Relaxed structures: Fddd BaAu2P4(001) on P-3m1 La2O2Se(0001)

4 cells of BaAu2P4(001) on 8 of La2O2Se(0001), with [110] along [5-4-10]; the film is strained by +3.1% and −3.8% in the plane and +1.2% along its normal. The learned potential PET-MAD placed the film on the substrate, for up to three pairs of terminations. DFT then relaxed up to 6 Å on each side of the interface, with the rest of the substrate held and the rest of the film rigid, and the same atoms of each slab alone.

The interface (40 Au, 20 Ba, 48 La, 48 O, 80 P and 24 Se atoms), relaxed in r2SCAN+rVV10:
260
Lattice="-2.037 10.5846 0 -10.185 -3.5282 0 0 0 61.44" pbc="T T F"
O -10.187 -1.178 6.901
O -6.113 -1.178 6.901
O -8.15 2.351 6.901
O -4.076 2.351 6.901
O -10.187 5.879 6.901
O -6.113 5.879 6.901
O -2.039 5.879 6.901
O -4.076 9.407 6.901
La -8.151 -2.352 7.446
La -10.188 1.176 7.446
La -6.114 1.176 7.446
La -2.04 1.176 7.446
La -8.151 4.704 7.446
La -4.077 4.704 7.446
La -6.114 8.232 7.446
La -2.04 8.232 7.446
Se -8.149 0.003 9.526
Se -4.075 0.003 9.526
Se -0.001 0.003 9.526
Se -10.186 3.531 9.526
Se -6.112 3.531 9.526
Se -2.038 3.531 9.526
Se -8.149 7.059 9.526
Se -4.075 7.059 9.526
La -10.185 -1.176 11.599
La -6.111 -1.176 11.599
La -8.148 2.352 11.599
La -4.074 2.352 11.599
La -10.185 5.88 11.599
La -6.111 5.88 11.599
La -2.037 5.88 11.599
La -4.074 9.408 11.599
O -8.148 -2.352 12.23
O -10.185 1.176 12.23
O -6.111 1.176 12.23
O -2.037 1.176 12.23
O -8.148 4.704 12.23
O -4.074 4.704 12.23
O -6.111 8.232 12.23
O -2.037 8.232 12.23
O -10.185 -1.176 14
O -6.111 -1.176 14
O -8.148 2.352 14
O -4.074 2.352 14
O -10.185 5.88 14
O -6.111 5.88 14
O -2.037 5.88 14
O -4.074 9.408 14
La -8.148 -2.352 14.63
La -10.185 1.176 14.63
La -6.111 1.176 14.63
La -2.037 1.176 14.63
La -8.148 4.704 14.63
La -4.074 4.704 14.63
La -6.111 8.232 14.63
La -2.037 8.232 14.63
Se -8.148 0 16.691
Se -4.074 0 16.691
Se 0 0 16.691
Se -10.185 3.528 16.691
Se -6.111 3.528 16.691
Se -2.037 3.528 16.691
Se -8.148 7.056 16.691
Se -4.074 7.056 16.691
La -10.185 -1.176 18.752
La -6.111 -1.176 18.752
La -8.148 2.352 18.752
La -4.074 2.352 18.752
La -10.185 5.88 18.752
La -6.111 5.88 18.752
La -2.037 5.88 18.752
La -4.074 9.408 18.752
O -8.148 -2.352 19.382
O -10.185 1.176 19.382
O -6.111 1.176 19.382
O -2.037 1.176 19.382
O -8.148 4.704 19.382
O -4.074 4.704 19.382
O -6.111 8.232 19.382
O -2.037 8.232 19.382
O -10.185 -1.176 21.152
O -6.111 -1.176 21.152
O -8.148 2.352 21.152
O -4.074 2.352 21.152
O -10.185 5.88 21.152
O -6.111 5.88 21.152
O -2.037 5.88 21.152
O -4.074 9.408 21.152
La -8.142 -2.343 21.787
La -10.19 1.175 21.792
La -6.119 1.171 21.785
La -2.038 1.175 21.784
La -8.143 4.704 21.784
La -4.068 4.7 21.786
La -6.096 8.234 21.778
La -2.031 8.231 21.782
Se -8.182 0.022 23.809
Se -6.095 3.489 23.82
Se -2.055 3.471 23.828
Se -8.07 7.101 23.814
Se -4.021 7.091 23.842
Se -4.086 -0.012 23.871
Se -10.207 3.567 23.872
Se -12.207 7.005 23.89
La -5.956 5.774 25.796
La -6.246 -1.11 25.889
La -1.973 5.726 25.893
La -9.944 5.944 25.877
La -4.089 9.585 25.887
La -10.173 -1.195 25.958
La -4.136 2.338 25.996
La -8.193 2.417 25.994
O -7.977 4.854 26.215
O -8.104 -2.388 26.269
O -10.165 1.081 26.308
O -6.244 1.16 26.353
O -3.939 4.634 26.44
O -2.136 1.188 26.511
O -6.026 8.211 26.628
O -2.788 7.846 26.935
P -5.872 8.207 28.301
P -10.316 4.085 28.358
P -2.249 8.22 28.455
Au -11.963 7.025 28.591
P -6.687 3.591 28.747
Au -5.213 0.54 28.79
Au -6.234 5.918 28.872
P -5.802 -1.731 28.964
P -9.254 -1.299 28.98
Au -10.617 1.891 29.122
P -4.862 2.764 29.362
P -0.742 3.208 29.883
Ba -2.439 0.08 30.368
Ba -3.41 5.515 30.445
Ba -9.16 6.318 30.484
Ba -7.796 1.008 30.614
P -6.245 7.51 32.245
P -9.781 -2.309 32.258
P -5.177 -1.101 32.28
P -5.189 2.261 32.269
P -10.777 3.081 32.288
P -0.633 3.136 32.28
P -6.145 4.23 32.253
P -11.783 5.035 32.262
Au -8.467 3.673 32.433
Au -3.926 8.065 32.435
Au -7.486 -1.667 32.471
Au -2.916 2.727 32.494
Au -2.372 0.102 34.127
Au -7.974 0.984 34.127
Au -3.39 5.395 34.127
Au -8.992 6.277 34.127
P -10.248 -2.885 34.323
P -4.68 -0.441 34.323
P -10.282 0.441 34.323
P -5.664 1.525 34.323
P -11.266 2.407 34.323
P -5.698 4.851 34.323
P -11.3 5.733 34.323
P -6.683 6.818 34.323
Ba -7.465 -1.667 36.055
Ba -2.881 2.743 36.055
Ba -8.483 3.625 36.055
Ba -3.9 8.035 36.055
P -0.59 0.047 37.798
P -4.139 0.141 37.795
P -6.192 0.929 37.798
P -9.741 1.023 37.795
P -1.608 5.339 37.798
P -5.158 5.433 37.795
P -7.21 6.221 37.798
P -10.76 6.315 37.795
Au -10.268 -1.229 37.903
Au -5.685 3.182 37.903
Au -11.287 4.064 37.903
Au -6.704 8.474 37.903
Au -7.471 -1.666 39.755
Au -2.888 2.744 39.755
Au -8.489 3.626 39.755
Au -3.906 8.036 39.755
P -1.337 -0.297 39.863
P -3.391 0.49 39.859
P -6.939 0.585 39.863
P -8.993 1.372 39.859
P -2.356 4.995 39.863
P -4.41 5.782 39.859
P -7.958 5.877 39.863
P -10.012 6.665 39.859
Ba -10.271 -1.222 41.603
Ba -5.687 3.188 41.603
Ba -11.289 4.07 41.603
Ba -6.706 8.481 41.603
P -7.475 -0.003 43.34
P -2.86 1.083 43.338
P -8.462 1.965 43.338
P -2.892 4.407 43.34
P -8.494 5.289 43.34
P -3.879 6.375 43.338
P -9.48 7.257 43.338
P -3.91 9.699 43.34
Au -5.169 0.546 43.531
Au -10.771 1.428 43.531
Au -6.188 5.838 43.531
Au -11.79 6.72 43.531
Au -10.265 -1.221 45.19
Au -5.682 3.19 45.19
Au -11.284 4.072 45.19
Au -6.7 8.482 45.19
P -7.956 -0.68 45.386
P -2.388 1.764 45.386
P -7.99 2.646 45.386
P -3.373 3.731 45.386
P -8.974 4.613 45.386
P -3.407 7.056 45.386
P -9.008 7.938 45.386
P -4.391 9.023 45.386
Ba -5.173 0.538 47.118
Ba -10.775 1.42 47.118
Ba -6.191 5.83 47.118
Ba -11.793 6.712 47.118
P -6.431 -2.064 48.858
P -8.483 -1.276 48.861
P -1.848 2.346 48.858
P -3.9 3.134 48.861
P -7.449 3.228 48.858
P -9.502 4.016 48.861
P -2.866 7.638 48.858
P -4.918 8.426 48.861
Au -2.375 0.095 48.966
Au -7.977 0.977 48.966
Au -3.393 5.387 48.966
Au -8.995 6.269 48.966
P -5.693 -1.724 50.922
P -9.217 -1.609 50.928
Au -5.173 0.539 50.876
Au -10.775 1.421 50.876
P -1.11 2.686 50.922
P -4.634 2.801 50.928
P -6.712 3.568 50.922
P -10.236 3.683 50.928
Au -6.192 5.832 50.876
Au -11.793 6.714 50.876
P -2.128 7.979 50.922
P -5.652 8.093 50.928
Ba -2.373 0.104 52.708
Ba -7.975 0.986 52.708
Ba -3.392 5.396 52.708
Ba -8.993 6.278 52.708
P -5.161 -1.21 54.33
P -10.763 -0.328 54.33
P -6.179 4.082 54.33
P -11.781 4.964 54.33
P -9.753 -2.115 54.352
P -5.17 2.296 54.352
P -10.772 3.178 54.352
P -6.189 7.588 54.352
Au -7.455 -1.656 54.528
Au -2.872 2.755 54.528
Au -8.473 3.637 54.528
Au -3.89 8.047 54.528

The strained slab of Fddd BaAu2P4(001) alone (40 Au, 20 Ba and 80 P atoms), relaxed in r2SCAN+rVV10:
140
Lattice="-2.037 10.5846 0 -10.185 -3.5282 0 0 0 40.32" pbc="T T F"
Au -0.572 0.059 7.15
P -7.18 2.77 7.111
P -11.3 3.92 7.174
Au -5.211 0.041 7.436
P -9.969 -1.278 7.538
P -2.966 8.319 7.482
P -5.197 2.364 7.567
P -8.032 8.506 7.981
Au -7.282 4.831 8.167
Au -11.017 2.202 8.71
Ba -3.968 5.291 8.726
P -1.084 3.3 8.841
Ba -10.105 6.356 8.754
P -6.715 7.038 8.771
Ba -7.955 0.557 9.282
Ba -2.747 -0.105 9.386
P -9.835 -2.534 11.011
P -5.267 1.995 10.995
P -6.121 4.012 11.007
P -6.213 7.376 11.035
P -5.263 -1.308 11.077
P -0.717 2.881 11.122
P -10.696 2.953 11.066
Au -8.435 3.574 11.111
P -1.612 8.354 11.056
Au -7.528 -1.96 11.24
Au -3.894 7.802 11.187
Au -3.006 2.527 11.307
Au -2.367 -0.123 12.884
Au -7.969 0.759 12.884
Au -3.386 5.169 12.884
Au -8.987 6.051 12.884
P -10.243 -3.11 13.079
P -4.675 -0.667 13.079
P -10.277 0.215 13.079
P -5.66 1.3 13.079
P -11.261 2.182 13.079
P -5.694 4.625 13.079
P -11.295 5.507 13.079
P -6.678 6.592 13.079
Ba -7.46 -1.893 14.811
Ba -2.877 2.518 14.811
Ba -8.478 3.4 14.811
Ba -3.895 7.81 14.811
P -0.585 -0.179 16.555
P -4.134 -0.085 16.552
P -6.187 0.703 16.555
P -9.736 0.797 16.552
P -1.603 5.114 16.555
P -5.153 5.208 16.552
P -7.205 5.996 16.555
P -10.755 6.09 16.552
Au -10.264 -1.454 16.659
Au -5.68 2.956 16.659
Au -11.282 3.838 16.659
Au -6.699 8.248 16.659
Au -7.466 -1.892 18.512
Au -2.883 2.518 18.512
Au -8.484 3.4 18.512
Au -3.901 7.811 18.512
P -3.386 0.265 18.616
P -6.935 0.359 18.619
P -8.988 1.147 18.616
P -2.351 4.77 18.619
P -4.405 5.557 18.616
P -7.953 5.652 18.619
P -10.007 6.439 18.616
P -3.37 10.062 18.619
Ba -10.266 -1.448 20.36
Ba -5.683 2.963 20.36
Ba -11.284 3.845 20.36
Ba -6.701 8.255 20.36
P -7.47 -0.229 22.096
P -2.855 0.857 22.094
P -8.457 1.739 22.094
P -2.887 4.182 22.096
P -8.489 5.064 22.096
P -3.874 6.149 22.094
P -9.475 7.031 22.094
P -3.906 9.474 22.096
Au -5.165 0.32 22.287
Au -10.766 1.202 22.287
Au -6.183 5.612 22.287
Au -11.785 6.494 22.287
Au -10.261 -1.446 23.947
Au -5.677 2.964 23.947
Au -11.279 3.846 23.947
Au -6.696 8.256 23.947
P -7.951 -0.905 24.142
P -2.383 1.538 24.143
P -7.985 2.42 24.143
P -3.368 3.505 24.142
P -8.97 4.387 24.142
P -3.402 6.83 24.143
P -9.004 7.713 24.143
P -4.386 8.797 24.142
Ba -5.168 0.312 25.875
Ba -10.77 1.194 25.875
Ba -6.187 5.605 25.875
Ba -11.788 6.487 25.875
P -8.478 -1.502 27.618
P -1.843 2.12 27.614
P -3.895 2.909 27.618
P -7.444 3.002 27.614
P -9.497 3.791 27.618
P -2.861 7.413 27.614
P -4.914 8.201 27.618
P -8.463 8.295 27.614
Au -2.37 -0.131 27.722
Au -7.972 0.751 27.722
Au -3.389 5.161 27.722
Au -8.99 6.043 27.722
Au -5.168 0.314 29.633
Au -10.77 1.196 29.633
Au -6.187 5.606 29.633
Au -11.789 6.488 29.633
P -5.688 -1.949 29.678
P -9.212 -1.835 29.684
P -1.105 2.461 29.678
P -4.629 2.575 29.684
P -6.707 3.343 29.678
P -10.231 3.457 29.684
P -2.123 7.753 29.678
P -5.647 7.868 29.684
Ba -2.368 -0.122 31.464
Ba -7.97 0.76 31.464
Ba -3.387 5.17 31.464
Ba -8.989 6.052 31.464
P -9.748 -2.34 33.109
P -5.156 -1.435 33.086
P -5.165 2.07 33.109
P -10.767 2.952 33.109
P -0.573 2.975 33.086
P -6.175 3.857 33.086
P -6.184 7.362 33.109
P -1.591 8.267 33.086
Au -7.45 -1.881 33.284
Au -2.867 2.529 33.284
Au -8.469 3.411 33.284
Au -3.885 7.821 33.284
